Relaxed point defects in Zr3Hg (Pm-3n)

Each is one defect in a periodic cell, named by the atoms that it adds and removes. Nearby atoms may have rearranged, and its site needn't be the most stable one. Unless it was free, the lattice is the bulk crystal's, which may come from another functional.

One interstitial O atom (Hg16OZr48, net moment 1.7 μB), relaxed in r2SCAN with the lattice free:
65
Lattice="11.2118 0 0 0 11.1733 0 0 0 11.2118" pbc="T T T"
Zr 0.021 2.741 1.291
Zr 5.627 2.748 1.386
Zr 0.021 8.336 1.398
Zr 5.627 8.363 1.388
Zr 1.42 0.006 2.798
Zr 9.833 0.006 2.798
Hg 2.891 2.74 2.798
Hg 8.362 2.74 2.798
O 0.021 4.171 2.798
Zr 1.527 5.601 2.798
Zr 4.279 5.552 2.798
Zr 6.974 5.552 2.798
Zr 9.726 5.601 2.798
Hg 2.834 8.367 2.798
Hg 8.419 8.367 2.798
Zr 4.227 11.129 2.798
Zr 7.026 11.129 2.798
Zr 5.627 2.748 4.21
Zr 0.021 8.336 4.197
Zr 5.627 8.363 4.208
Zr 0.021 2.741 4.304
Zr 2.825 1.376 5.597
Zr 8.428 1.376 5.597
Zr 2.835 4.171 5.612
Zr 8.418 4.171 5.612
Hg 5.627 5.566 5.61
Zr 2.82 6.965 5.602
Zr 8.433 6.965 5.602
Zr 2.824 9.757 5.602
Zr 8.429 9.757 5.602
Hg 0.021 11.147 5.611
Hg 5.627 11.147 5.602
Hg 0.021 5.601 5.668
Zr 5.627 2.769 7.005
Zr 0.021 8.386 7.004
Zr 5.627 8.363 7.003
Zr 0.021 2.789 7.056
Hg 2.833 2.775 8.404
Hg 8.42 2.775 8.404
Zr 1.433 5.594 8.404
Zr 4.228 5.573 8.404
Zr 7.025 5.573 8.404
Zr 9.82 5.594 8.404
Hg 2.825 8.368 8.404
Hg 8.428 8.368 8.404
Zr 1.43 11.152 8.404
Zr 4.226 11.152 8.404
Zr 7.027 11.152 8.404
Zr 9.823 11.152 8.404
Zr 0.021 2.789 9.751
Zr 5.627 2.769 9.802
Zr 0.021 8.386 9.803
Zr 5.627 8.363 9.804
Hg 0.021 5.601 11.139
Zr 2.825 1.376 11.21
Zr 8.428 1.376 11.21
Zr 2.835 4.171 11.195
Zr 8.418 4.171 11.195
Hg 5.627 5.566 11.197
Zr 2.82 6.965 11.205
Zr 8.433 6.965 11.205
Zr 2.824 9.757 11.206
Zr 8.429 9.757 11.206
Hg 0.021 11.147 11.197
Hg 5.627 11.147 11.205
